Relaxed structures: Cmc21 Rb2S3(110) on Pnma SrV2O6(100)

2 cells of Rb2S3(110) on 2 of SrV2O6(100), with [001] along [010]; the film is strained by −1.9% and −4.5% in the plane and +2.1% along its normal. The learned potential PET-MAD placed the film on the substrate, for up to three pairs of terminations. DFT then relaxed up to 6 Å on each side of the interface, with the rest of the substrate held and the rest of the film rigid, and the same atoms of each slab alone.

The interface (96 O, 24 Rb, 36 S, 16 Sr and 32 V atoms), relaxed in r2SCAN+rVV10:
204
Lattice="7.2916 0 0 0 12.5364 0 0 0 56" pbc="T T F"
O 2.731 7.79 7.351
O 6.376 7.79 7.351
V 2.733 8.053 8.899
V 6.379 8.053 8.899
O 2.732 9.717 9.193
O 6.378 9.717 9.193
O 0.909 7.604 9.325
O 4.555 7.604 9.325
O 2.734 0.281 9.965
O 6.38 0.281 9.965
Sr 0.91 11.001 10.289
Sr 4.555 11.001 10.289
O 2.733 7.029 10.778
O 6.379 7.029 10.778
O 2.738 2.771 10.988
O 6.384 2.771 10.988
V 0.913 7.399 11.241
V 4.559 7.399 11.241
V 2.734 1.184 11.355
V 6.38 1.184 11.355
O 0.915 8.892 11.835
O 4.561 8.892 11.835
O 0.911 0.877 11.878
O 4.557 0.877 11.878
O 2.733 11.16 12.124
O 6.379 11.16 12.124
Sr 2.733 4.689 12.599
Sr 6.379 4.689 12.599
O 0.912 6.295 12.56
O 4.558 6.295 12.56
O 2.733 1.16 13.434
O 6.379 1.16 13.434
O 0.911 3.212 13.53
O 4.557 3.212 13.53
V 0.909 1.587 13.793
V 4.555 1.587 13.793
V 2.734 10.917 13.757
V 6.379 10.917 13.757
O 2.735 9.302 14.078
O 6.381 9.302 14.078
O 0.912 11.394 14.084
O 4.557 11.394 14.084
O 2.734 5.989 14.755
O 6.38 5.989 14.755
Sr 0.911 7.787 15.026
Sr 4.557 7.787 15.026
O 0.911 1.328 15.441
O 4.557 1.328 15.441
O 2.734 11.711 15.637
O 6.38 11.711 15.637
O 2.734 3.578 15.855
O 6.38 3.578 15.855
V 0.911 11.422 16.118
V 4.557 11.422 16.118
V 2.734 5.154 16.228
V 6.38 5.154 16.228
O 0.911 9.846 16.49
O 4.557 9.846 16.49
O 0.911 5.443 16.709
O 4.557 5.443 16.709
O 2.734 7.596 16.905
O 6.38 7.596 16.905
Sr 2.734 1.518 17.319
Sr 6.38 1.518 17.319
O 0.911 12.257 17.591
O 4.557 12.257 17.591
O 0.911 3.062 18.325
O 4.557 3.062 18.325
O 2.734 5.152 18.275
O 6.38 5.152 18.275
V 0.911 4.686 18.62
V 4.557 4.686 18.62
V 2.734 7.85 18.558
V 6.38 7.85 18.558
O 0.911 7.384 18.902
O 4.557 7.384 18.902
O 2.734 9.475 18.853
O 6.38 9.475 18.853
O 2.734 0.279 19.587
O 6.38 0.279 19.587
Sr 0.911 11.018 19.858
Sr 4.557 11.018 19.858
O 0.911 4.941 20.273
O 4.557 4.941 20.273
O 2.734 7.093 20.468
O 6.38 7.093 20.468
O 2.734 2.69 20.687
O 6.38 2.69 20.687
V 0.911 7.383 20.95
V 4.557 7.383 20.95
V 2.734 1.114 21.059
V 6.38 1.114 21.059
O 0.911 8.958 21.322
O 4.557 8.958 21.322
O 0.911 0.825 21.541
O 4.557 0.825 21.541
O 2.734 11.209 21.736
O 6.38 11.209 21.736
Sr 2.734 4.75 22.151
Sr 6.38 4.75 22.151
O 0.911 6.547 22.422
O 4.557 6.547 22.422
O 0.924 3.199 23.027
O 4.544 3.196 23.026
O 6.381 1.082 23.093
O 2.734 1.1 23.17
V 0.898 1.61 23.434
V 4.57 1.607 23.434
V 2.736 11.125 23.397
V 6.38 11.113 23.391
O 2.739 9.504 23.726
O 6.378 9.488 23.706
O 0.901 11.547 23.796
O 4.568 11.553 23.794
Sr 0.92 8.074 24.442
Sr 4.553 8.068 24.449
O 6.368 4.575 24.656
O 2.735 6.545 25.041
O 0.767 1.519 25.108
O 4.7 1.515 25.109
O 2.747 3.845 25.223
O 2.735 11.813 25.358
O 6.38 11.732 25.457
O 6.387 7.029 25.666
V 0.919 11.435 25.879
V 4.55 11.435 25.879
V 6.378 5.389 26.047
V 2.741 5.211 26.095
O 0.986 9.855 26.221
O 4.484 9.855 26.221
Sr 2.732 1.604 26.577
O 0.912 5.344 26.643
O 4.562 5.363 26.66
Sr 6.38 1.473 27.007
O 0.993 12.311 27.309
O 4.475 12.307 27.312
O 6.38 4.107 27.544
O 2.737 4.692 28.005
O 4.395 2.522 28.233
O 1.07 2.529 28.263
V 0.888 4.201 28.251
V 4.582 4.189 28.261
O 4.898 4.747 29.735
O 0.575 4.811 29.705
Rb 2.72 12.425 29.791
Rb 2.738 6.303 30.643
S 2.208 9.509 31.249
S 2.612 2.814 31.385
Rb 6.621 3.536 32.03
S 3.158 10.688 32.655
S 3.417 4.021 32.806
Rb 6.516 9.721 32.79
S 5.734 0.392 33.337
S 5.71 6.524 33.304
S 1.933 4.711 34.059
Rb 2.829 7.858 34.298
S 1.942 10.918 34.313
Rb 2.743 1.451 34.363
S 6.826 7.148 34.922
S 6.783 0.971 34.991
S 5.652 8.445 36.046
S 5.572 2.166 36.15
Rb 4.519 5.252 36.297
Rb 4.541 11.509 36.41
Rb 0.845 4.064 37.245
Rb 0.845 10.332 37.245
S 2.02 0.914 37.533
S 2.02 7.182 37.533
S 3.159 2.253 38.654
S 3.159 8.521 38.654
Rb 6.462 1.373 39.251
Rb 6.462 7.641 39.251
S 5.662 4.485 39.559
S 5.662 10.753 39.559
S 1.975 2.846 40.263
S 1.975 9.114 40.263
Rb 2.812 5.953 40.562
Rb 2.812 12.221 40.562
S 6.819 5.07 41.189
S 6.819 11.339 41.189
S 5.648 0.142 42.283
S 5.648 6.41 42.283
Rb 4.484 3.244 42.563
Rb 4.484 9.512 42.563
Rb 0.845 2.074 43.426
Rb 0.845 8.343 43.426
S 2.008 5.218 43.716
S 2.008 11.486 43.716
S 3.18 0.293 44.813
S 3.18 6.561 44.813
Rb 6.454 5.713 45.487
Rb 6.454 11.982 45.487
S 5.604 2.578 45.685
S 5.604 8.846 45.685
S 2.03 0.863 46.457
S 2.03 7.132 46.457
Rb 2.711 3.99 46.75
Rb 2.711 10.258 46.75
S 6.716 3.136 47.357
S 6.716 9.405 47.357
Rb 4.647 1.103 48.608
S 5.498 4.249 48.613
Rb 4.647 7.372 48.608
S 5.498 10.517 48.613

The strained slab of Cmc21 Rb2S3(110) alone (24 Rb and 36 S atoms), relaxed in r2SCAN+rVV10:
60
Lattice="7.2916 0 0 0 12.5364 0 0 0 30.72" pbc="T T F"
S 1.913 2.977 6.671
Rb 0.998 6.127 6.681
S 1.917 9.248 6.673
Rb 0.99 12.394 6.685
S 3.112 4.12 7.925
S 3.112 10.394 7.929
Rb 6.389 3.226 8.519
Rb 6.39 9.495 8.518
S 5.675 0.078 8.846
S 5.678 6.347 8.84
S 1.972 4.656 9.593
S 1.97 10.924 9.597
Rb 2.835 1.523 9.784
Rb 2.837 7.792 9.783
S 6.849 0.687 10.468
S 6.85 6.954 10.463
S 5.672 2.042 11.548
S 5.674 8.307 11.546
Rb 4.501 5.15 11.871
Rb 4.501 11.417 11.873
Rb 0.859 4.043 12.694
Rb 0.859 10.311 12.694
S 2.034 0.893 12.982
S 2.034 7.161 12.982
S 3.173 2.232 14.103
S 3.173 8.5 14.103
Rb 6.476 1.352 14.7
Rb 6.476 7.62 14.7
S 5.676 4.464 15.008
S 5.676 10.732 15.008
S 1.989 2.825 15.712
S 1.989 9.094 15.712
Rb 2.826 5.932 16.011
Rb 2.826 12.2 16.011
S 6.833 5.05 16.638
S 6.833 11.318 16.638
S 5.662 0.121 17.732
S 5.662 6.389 17.732
Rb 4.498 3.223 18.012
Rb 4.498 9.492 18.012
Rb 0.859 2.054 18.876
Rb 0.859 8.322 18.876
S 2.022 5.197 19.165
S 2.022 11.465 19.165
S 3.194 0.272 20.262
S 3.194 6.54 20.262
Rb 6.468 5.693 20.936
Rb 6.468 11.961 20.936
S 5.618 2.557 21.134
S 5.618 8.825 21.134
S 2.044 0.843 21.906
S 2.044 7.111 21.906
Rb 2.724 3.969 22.199
Rb 2.724 10.237 22.199
S 6.73 3.115 22.806
S 6.73 9.384 22.806
Rb 4.661 1.082 24.058
S 5.512 4.228 24.062
Rb 4.661 7.351 24.058
S 5.512 10.496 24.062
